Relaxed point defects in Cd8Te7Se (F-43m)

Each is one defect in a periodic cell, named by the atoms that it adds and removes. Nearby atoms may have rearranged, and its site needn't be the most stable one. Unless it was free, the lattice is the bulk crystal's, which may come from another functional.

One interstitial Zn atom (Cd64Se8Te56Zn, charge +2), relaxed in r2SCAN+rVV10:
129
Lattice="-12.9314 0 12.9314 0 12.9314 12.9314 -12.9314 12.9314 0" pbc="T T T"
Te -3.236 3.252 0.02
Te -3.239 0.031 3.238
Te -6.442 3.253 3.237
Te -0.021 3.252 3.235
Te -9.689 6.517 3.213
Te -3.234 6.456 3.233
Te -12.919 9.729 3.232
Te -9.713 12.935 3.229
Cd -4.917 4.933 4.918
Cd -8.012 8.063 4.923
Cd -11.385 11.399 4.914
Cd -14.491 14.5 4.901
Te -3.237 3.252 6.441
Te -6.475 0.011 6.474
Te -9.695 3.231 6.492
Te -12.96 6.509 6.487
Se -6.468 6.499 6.467
Te -16.179 9.716 6.483
Te -9.701 9.733 6.456
Se -12.941 12.955 6.46
Cd -8.024 4.957 8.023
Cd -4.924 8.063 8.011
Cd -14.487 11.391 7.986
Cd -11.38 14.497 7.99
Cd -11.304 8.136 8.109
Cd -8.091 11.339 8.091
Cd -17.78 14.576 8.055
Cd -14.563 17.792 8.058
Te -9.698 0.017 9.697
Te -12.914 3.25 9.714
Te -6.493 3.231 9.694
Te -16.172 6.494 9.701
Te -9.707 6.483 9.706
Te -3.214 6.518 9.688
Te -12.978 9.737 9.716
Te -6.456 9.734 9.7
Te -16.209 12.898 9.668
Te -3.23 12.934 9.713
Te -9.708 12.993 9.707
Te -12.896 16.211 9.672
Cd -14.576 14.572 11.136
Cd -17.896 17.919 11.204
Cd -8.109 8.137 11.304
Cd -11.263 11.286 11.263
Cd -11.381 4.933 11.382
Cd -14.484 8 11.375
Cd -17.875 11.364 11.359
Cd -4.914 11.399 11.386
Cd -20.993 14.503 11.375
Cd -7.991 14.497 11.381
Cd -11.363 17.873 11.364
Cd -14.488 21.002 11.379
Te -12.934 0.021 12.934
Te -9.714 3.25 12.914
Te -19.4 6.484 12.926
Se -12.936 6.478 12.936
Te -22.632 9.715 12.932
Te -16.197 9.686 12.885
Te -3.233 9.729 12.919
Se -19.435 12.922 12.899
Se -6.461 12.955 12.941
Te -9.673 16.21 12.896
Se -12.907 19.446 12.906
Te -6.488 6.509 12.958
Te -9.717 9.737 12.977
Te -12.99 13.012 12.989
Te -16.144 16.161 12.969
Cd -14.485 4.915 14.486
Cd -11.375 8 14.484
Cd -20.989 11.388 14.488
Cd -7.986 11.391 14.487
Cd -18.018 14.495 14.467
Cd -4.901 14.5 14.491
Cd -21.055 17.787 14.546
Cd -14.481 18.03 14.481
Cd -11.378 21.002 14.488
Cd -17.777 8.069 14.56
Cd -14.558 11.15 14.559
Cd -24.256 14.57 14.556
Zn -14.563 14.635 14.557
Cd -11.137 14.572 14.578
Cd -8.058 17.792 14.563
Cd -17.773 21.068 14.554
Cd -14.556 24.27 14.556
Te -19.403 9.73 16.14
Te -16.121 13.01 16.119
Te -12.974 16.16 16.142
Te -9.702 6.494 16.172
Te -12.885 9.685 16.198
Te -6.484 9.716 16.178
Te -9.669 12.898 16.209
Te -19.408 16.2 16.177
Te -16.187 19.422 16.185
Cd -14.56 8.067 17.777
Cd -17.836 11.279 17.837
Cd -21.052 14.563 17.771
Cd -8.055 14.576 17.781
Cd -24.251 17.782 17.773
Cd -20.947 20.953 17.842
Cd -14.554 21.068 17.773
Cd -17.776 24.263 17.777
Cd -11.357 11.363 17.877
Cd -17.854 17.859 17.856
Cd -11.205 17.918 17.896
Cd -14.468 14.493 18.017
Te -12.926 6.484 19.4
Te -16.141 9.729 19.402
Se -12.901 12.92 19.434
Te -19.396 12.981 19.395
Te -22.634 16.186 19.409
Te -16.177 16.198 19.409
Se -19.397 19.406 19.397
Te -22.618 22.624 19.393
Cd -20.946 17.847 20.947
Cd -17.841 20.952 20.948
Cd -14.488 11.387 20.99
Cd -11.375 14.502 20.993
Cd -24.24 21.023 21.026
Cd -21.02 24.245 21.022
Cd -17.772 14.562 21.053
Cd -14.546 17.786 21.055
Te -12.932 9.715 22.632
Te -19.41 16.186 22.634
Te -22.621 19.393 22.622
Te -19.392 22.625 22.618
Cd -21.024 21.024 24.241
Cd -14.556 14.57 24.257
Cd -17.773 17.782 24.252
Cd -24.25 24.264 24.251

One interstitial Zn atom (Cd64Se8Te56Zn), relaxed in r2SCAN+rVV10:
129
Lattice="-12.9314 0 12.9314 0 12.9314 12.9314 -12.9314 12.9314 0" pbc="T T T"
Te -3.235 3.239 0.015
Te -9.698 9.702 0.015
Te -3.223 0.027 3.229
Te -6.449 3.236 3.228
Te -0.023 3.227 3.224
Te -9.697 6.483 3.228
Te -3.235 6.453 3.225
Te -12.905 9.71 3.229
Te -6.48 9.699 3.224
Te -9.705 12.91 3.225
Cd -4.911 4.91 4.91
Cd -8.019 8.02 4.907
Cd -11.378 11.382 4.912
Cd -14.483 14.485 4.912
Te -3.232 3.238 6.448
Te -9.696 9.705 6.446
Te -6.471 0.018 6.474
Te -9.696 3.239 6.48
Te -12.916 6.464 6.473
Se -6.465 6.47 6.46
Te -0.018 6.474 6.467
Te -16.174 9.693 6.483
Te -3.234 9.702 6.478
Se -12.926 12.943 6.461
Te -6.46 12.918 6.463
Cd -8.016 4.912 8.015
Cd -4.911 8.017 8.015
Cd -14.484 11.377 7.999
Cd -11.364 14.497 7.999
Cd -11.301 8.092 8.09
Cd -8.087 11.306 8.09
Cd -17.769 14.557 8.091
Cd -14.556 17.773 8.091
Te -6.48 3.239 9.699
Te -16.15 6.474 9.712
Te -9.695 6.452 9.699
Te -3.236 6.482 9.697
Te -19.392 9.716 9.712
Te -12.948 9.708 9.686
Te -6.449 9.7 9.696
Te -0.013 9.7 9.688
Te -16.158 12.916 9.685
Te -3.233 12.92 9.687
Te -9.697 12.955 9.685
Te -6.469 16.149 9.713
Te -12.909 16.168 9.684
Te -9.716 19.396 9.714
Cd -8.098 8.1 11.307
Cd -11.307 11.313 11.292
Cd -14.55 14.556 11.289
Cd -17.76 17.761 11.307
Cd -11.399 4.915 11.355
Cd -14.489 8.03 11.367
Cd -17.836 11.374 11.366
Cd -4.918 11.387 11.367
Cd -20.945 14.461 11.352
Cd -8.026 14.488 11.371
Cd -11.376 17.839 11.368
Cd -14.474 20.942 11.365
Te -9.732 3.2 12.878
Se -12.954 6.462 12.904
Te -6.465 6.466 12.925
Te -16.164 9.705 12.914
Te -9.704 9.716 12.948
Te -3.215 9.718 12.889
Se -19.404 12.912 12.904
Te -12.93 12.938 12.91
Te -0.01 12.924 12.913
Se -6.457 12.959 12.908
Te -16.148 16.162 12.947
Te -9.701 16.168 12.911
Se -12.906 19.41 12.907
Te -6.476 19.399 12.924
Cd -17.825 14.427 14.447
Cd -14.486 4.91 14.481
Cd -11.434 8.037 14.451
Cd -17.778 8.082 14.543
Cd -14.547 11.316 14.54
Cd -20.949 11.374 14.48
Cd -8.032 11.439 14.456
Cd -11.311 14.549 14.54
Cd -4.91 14.485 14.484
Cd -21.091 17.705 14.54
Cd -14.418 17.829 14.453
Cd -11.374 20.95 14.483
Cd -24.262 14.528 14.556
Cd -8.09 17.77 14.551
Cd -17.724 21.071 14.56
Cd -14.549 24.241 14.56
Te -9.798 6.483 16.141
Te -6.479 9.806 16.14
Te -19.379 16.073 16.133
Te -16.06 19.385 16.132
Te -12.927 9.716 16.163
Te -16.151 12.941 16.162
Te -9.712 12.932 16.167
Te -12.934 16.152 16.166
Zn -19.406 19.374 16.155
Cd -14.559 8.089 17.766
Cd -17.771 11.302 17.764
Cd -11.374 11.372 17.845
Cd -21.032 14.523 17.786
Cd -14.486 14.484 17.844
Cd -8.088 14.556 17.769
Cd -24.277 17.758 17.792
Cd -11.305 17.772 17.768
Cd -20.928 20.933 17.849
Cd -14.518 21.033 17.792
Cd -17.759 24.278 17.795
Cd -17.859 17.868 17.858
Te -9.687 9.682 19.366
Se -12.933 12.93 19.395
Te -22.611 16.187 19.408
Te -16.183 16.179 19.366
Se -19.407 19.402 19.54
Cd -14.484 11.373 20.948
Cd -11.376 14.48 20.941
Cd -17.782 14.548 21.011
Cd -20.959 17.835 21.022
Cd -14.56 17.776 21.009
Cd -24.242 21.01 21.012
Cd -17.834 20.962 21.012
Cd -21.016 24.228 21.007
Te -9.705 12.934 22.611
Te -12.928 16.157 22.613
Cd -14.564 14.554 24.239
Cd -17.779 17.776 24.243
Cd -21.022 21.019 24.24
Cd -24.239 24.228 24.237

One interstitial Zn atom (Cd64Se8Te56Zn, charge +1, atomic moments summing to 0.6 μB), relaxed in r2SCAN+rVV10:
129
Lattice="-12.9314 0 12.9314 0 12.9314 12.9314 -12.9314 12.9314 0" pbc="T T T"
Te -0.009 0.003 0.009
Te -3.234 3.233 0.019
Te -6.464 6.458 0.009
Te -9.706 9.692 0.013
Te -3.234 0.022 3.233
Te -6.445 3.233 3.234
Te -0.02 3.234 3.233
Te -3.234 6.447 3.234
Te -9.697 6.479 3.235
Te -12.918 9.702 3.235
Te -6.478 9.697 3.231
Te -9.702 12.92 3.231
Cd -4.911 4.91 4.911
Cd -8.018 8.018 4.92
Cd -11.379 11.38 4.921
Cd -14.486 14.485 4.911
Te -3.234 3.233 6.445
Te -9.699 9.7 6.447
Te -6.46 0.004 6.463
Te -9.697 3.229 6.482
Te -12.934 6.465 6.469
Se -6.465 6.464 6.465
Te -0.009 6.458 6.464
Te -16.167 9.702 6.482
Te -3.231 9.697 6.479
Se -12.935 12.934 6.465
Te -9.702 16.168 6.479
Cd -8.019 4.919 8.019
Cd -4.92 8.018 8.017
Cd -14.477 11.378 8.019
Cd -11.378 14.477 8.018
Cd -11.305 8.091 8.091
Cd -8.09 11.306 8.091
Cd -17.771 14.555 8.08
Cd -14.558 17.768 8.083
Te -12.916 3.231 9.703
Te -6.482 3.23 9.697
Te -9.7 6.449 9.699
Te -16.166 6.481 9.703
Te -3.235 6.48 9.696
Te -19.393 9.691 9.706
Te -12.95 9.7 9.699
Te -6.447 9.7 9.699
Te -22.633 12.931 9.709
Te -16.169 12.917 9.697
Te -3.231 12.919 9.702
Te -9.699 12.952 9.699
Te -12.919 16.163 9.696
Te -6.478 16.167 9.701
Te -9.705 19.384 9.706
Te -12.943 22.622 9.707
Cd -8.091 8.091 11.306
Cd -11.305 11.305 11.306
Cd -14.54 14.536 11.296
Cd -17.792 17.788 11.297
Cd -11.38 4.922 11.38
Cd -14.476 8.017 11.379
Cd -17.83 11.353 11.357
Cd -4.92 11.38 11.379
Cd -20.973 14.498 11.358
Cd -8.017 14.477 11.378
Cd -11.363 17.824 11.363
Cd -14.503 20.964 11.364
Te -9.704 3.232 12.916
Se -12.937 6.463 12.936
Te -6.47 6.465 12.934
Te -16.167 9.696 12.917
Te -9.7 9.699 12.949
Te -3.235 9.703 12.918
Se -19.449 12.881 12.886
Te -12.935 12.929 12.934
Se -6.465 12.934 12.935
Te -9.697 16.163 12.919
Se -12.895 19.435 12.895
Te -16.169 16.162 12.96
Cd -17.931 14.402 14.396
Cd -14.416 17.915 14.412
Cd -14.487 4.908 14.488
Cd -11.379 8.017 14.476
Cd -14.541 11.293 14.542
Cd -20.976 11.351 14.501
Cd -8.019 11.378 14.477
Cd -11.297 14.536 14.54
Cd -4.91 14.485 14.486
Cd -21.035 17.786 14.542
Cd -17.791 21.032 14.54
Cd -11.363 20.964 14.503
Cd -17.773 8.078 14.556
Cd -24.249 14.554 14.556
Cd -8.083 17.768 14.558
Cd -14.558 24.244 14.559
Te -9.704 6.482 16.167
Te -12.917 9.696 16.168
Te -6.482 9.703 16.167
Te -9.697 12.917 16.169
Te -16.166 12.969 16.166
Zn -16.165 16.138 16.179
Te -19.365 16.167 16.165
Te -12.965 16.161 16.168
Te -16.167 19.371 16.167
Cd -14.555 8.077 17.773
Cd -17.789 11.296 17.79
Cd -11.352 11.349 17.833
Cd -21.032 14.54 17.789
Cd -8.078 14.554 17.773
Cd -24.249 17.771 17.774
Cd -11.297 17.787 17.791
Cd -20.971 20.969 17.829
Cd -14.539 21.032 17.791
Cd -17.771 24.247 17.772
Cd -14.391 14.393 17.935
Cd -17.926 17.933 17.924
Te -19.395 12.936 19.397
Te -16.164 16.165 19.36
Se -19.446 19.442 19.447
Te -22.631 22.62 19.397
Se -12.881 12.877 19.453
Cd -14.5 11.349 20.979
Cd -17.786 14.54 21.032
Cd -11.352 14.496 20.978
Cd -20.974 17.827 20.975
Cd -14.541 17.785 21.034
Cd -24.252 21.002 21.017
Cd -17.829 20.97 20.973
Cd -21.01 24.244 21.014
Cd -14.555 14.554 24.25
Cd -17.773 17.771 24.249
Cd -21.016 21.004 24.254
Cd -24.254 24.242 24.256
